Relaxed surfaces of CoGe (P6/mmm)

Miller indices refer to the conventional cell with roughly a = 5.0 Å, c = 3.9 Å. A slab's termination, or an adsorbate's site, needn't be the most stable one. Unless it was free, the lattice is the bulk crystal's, which may come from another functional.

A (0001) slab (9 Co and 9 Ge atoms), relaxed in RPBE with the first 10 atoms held:
18
Lattice="5.0198 0 0 -2.5099 4.3473 0 0 0 23.7977" pbc="T T F"
Ge 0 0 5.537
Co 2.51 0 5.834
Co -1.255 2.174 5.834
Co 1.255 2.174 5.834
Ge 2.51 1.449 7.705
Ge 0 2.898 7.705
Ge 0 0 9.671
Co 2.51 0 9.671
Co -1.255 2.174 9.671
Co 1.255 2.174 9.671
Ge 2.51 1.449 11.637
Ge 0 2.898 11.637
Ge 0 0 13.644
Co 2.51 0 13.58
Co -1.255 2.174 13.58
Co 1.255 2.174 13.58
Ge 2.51 1.449 15.599
Ge 0 2.898 15.599

A (0001) slab with H added as an adsorbate (27 Co, 27 Ge and 1 H atoms), relaxed in RPBE with the first 24 atoms held:
55
Lattice="0 8.6946 0 -7.5297 4.3473 0 0 0 23.7977" pbc="T T F"
Ge -2.51 1.449 5.708
Ge -5.02 2.898 5.708
Ge 0 2.898 5.708
Ge -5.02 5.796 5.708
Ge 0 5.796 5.708
Ge -2.51 7.245 5.708
Ge 0 0 7.662
Co -3.765 2.174 7.727
Co -1.255 2.174 7.727
Co -5.02 4.347 7.727
Ge -2.51 4.347 7.662
Co 0 4.347 7.727
Co -6.275 6.521 7.727
Co -3.765 6.521 7.727
Co -1.255 6.521 7.727
Ge -5.02 8.695 7.662
Co -2.51 8.695 7.727
Co -6.275 10.868 7.727
Ge -2.51 1.449 9.671
Ge -5.02 2.898 9.671
Ge 0 2.898 9.671
Ge -5.02 5.796 9.671
Ge 0 5.796 9.671
Ge -2.51 7.245 9.671
Co -1.184 2.053 11.624
Co -3.696 2.295 11.624
Co -5.16 4.35 11.633
Ge -2.508 4.346 11.646
Co -0.138 4.347 11.623
Co -3.697 6.399 11.633
Co -6.203 6.641 11.633
Co -1.187 6.641 11.623
Ge -5.02 8.697 11.646
Co -2.65 8.694 11.624
Ge -0.002 8.693 11.646
Co -6.205 10.749 11.623
Ge -2.51 1.449 13.576
Ge -5.021 2.91 13.584
Ge -5.02 5.796 13.603
Ge 0 5.796 13.576
Ge -7.519 7.24 13.584
Ge -2.52 7.239 13.584
Co -3.759 2.188 15.443
Co -1.245 2.161 15.443
Co -1.259 6.519 15.444
Co -7.526 8.692 15.444
Co -2.526 8.692 15.443
Co -6.274 10.872 15.444
Co -5.028 4.341 15.508
Co -6.276 6.531 15.508
Co -3.755 6.517 15.508
Ge -2.488 4.334 15.741
Ge -5.019 8.72 15.741
Ge -0.022 8.683 15.741
H -5.02 5.796 16.407

A (0001) slab with S added as an adsorbate (27 Co, 27 Ge and 1 S atoms), relaxed in RPBE with the first 24 atoms held:
55
Lattice="0 8.6946 0 -7.5297 4.3473 0 0 0 23.7977" pbc="T T F"
Ge -2.51 1.449 5.708
Ge -5.02 2.898 5.708
Ge 0 2.898 5.708
Ge -5.02 5.796 5.708
Ge 0 5.796 5.708
Ge -2.51 7.245 5.708
Ge 0 0 7.662
Co -3.765 2.174 7.727
Co -1.255 2.174 7.727
Co -5.02 4.347 7.727
Ge -2.51 4.347 7.662
Co 0 4.347 7.727
Co -6.275 6.521 7.727
Co -3.765 6.521 7.727
Co -1.255 6.521 7.727
Ge -5.02 8.695 7.662
Co -2.51 8.695 7.727
Co -6.275 10.868 7.727
Ge -2.51 1.449 9.671
Ge -5.02 2.898 9.671
Ge 0 2.898 9.671
Ge -5.02 5.796 9.671
Ge 0 5.796 9.671
Ge -2.51 7.245 9.671
Co -1.196 2.052 11.643
Co -3.689 2.286 11.643
Ge -7.529 4.348 11.647
Co -5.158 4.349 11.629
Ge -2.511 4.348 11.647
Co -0.14 4.346 11.61
Co -3.697 6.4 11.629
Co -6.204 6.64 11.629
Co -1.186 6.643 11.61
Ge -5.02 8.693 11.647
Co -2.645 8.704 11.643
Co -6.203 10.748 11.61
Ge 0 5.796 13.541
Ge -4.997 2.89 13.57
Ge -0.019 2.883 13.57
Ge -5.02 5.796 13.589
Ge -2.514 7.269 13.57
Ge -2.51 1.449 13.663
Co -4.916 4.323 15.44
Co -0.012 4.354 15.413
Co -6.348 6.444 15.44
Co -1.243 6.528 15.413
Co -3.795 6.623 15.44
Co -6.275 10.855 15.413
Co -1.317 2.337 15.606
Co -2.337 8.666 15.606
Co -3.876 10.733 15.606
Ge -2.505 4.483 15.718
Ge -5.14 8.631 15.718
Ge -7.414 12.97 15.718
S -2.51 1.449 17.138

A (0001) slab (27 Co and 27 Ge atoms), relaxed in RPBE with the first 24 atoms held:
54
Lattice="0 8.6946 0 -7.5297 4.3473 0 0 0 23.7977" pbc="T T F"
Ge -2.51 1.449 5.708
Ge -5.02 2.898 5.708
Ge 0 2.898 5.708
Ge -5.02 5.796 5.708
Ge 0 5.796 5.708
Ge -2.51 7.245 5.708
Ge 0 0 7.662
Co -3.765 2.174 7.727
Co -1.255 2.174 7.727
Co -5.02 4.347 7.727
Ge -2.51 4.347 7.662
Co 0 4.347 7.727
Co -6.275 6.521 7.727
Co -3.765 6.521 7.727
Co -1.255 6.521 7.727
Ge -5.02 8.695 7.662
Co -2.51 8.695 7.727
Co -6.275 10.868 7.727
Ge -2.51 1.449 9.671
Ge -5.02 2.898 9.671
Ge 0 2.898 9.671
Ge -5.02 5.796 9.671
Ge 0 5.796 9.671
Ge -2.51 7.245 9.671
Ge 0 0 11.647
Co -1.181 2.046 11.627
Co -3.692 2.301 11.627
Co -5.167 4.347 11.626
Ge -2.51 4.347 11.647
Co -0.147 4.347 11.626
Co -3.692 6.394 11.626
Co -6.201 6.648 11.626
Co -1.181 6.648 11.626
Ge -5.02 8.694 11.647
Co -2.657 8.694 11.627
Co -6.201 10.741 11.626
Ge -2.51 1.449 13.587
Ge -5.02 2.898 13.587
Ge 0 2.899 13.587
Ge -5.02 5.796 13.586
Ge 0 5.796 13.586
Ge -2.51 7.245 13.587
Co -3.759 2.185 15.461
Co -1.248 2.163 15.461
Co -5.032 4.348 15.46
Co -0.011 4.348 15.46
Co -6.268 6.532 15.46
Co -3.759 6.51 15.46
Co -1.249 6.53 15.46
Co -2.522 8.694 15.461
Co -6.27 10.858 15.46
Ge -0.001 0 15.759
Ge -2.51 4.346 15.759
Ge -5.019 8.695 15.759
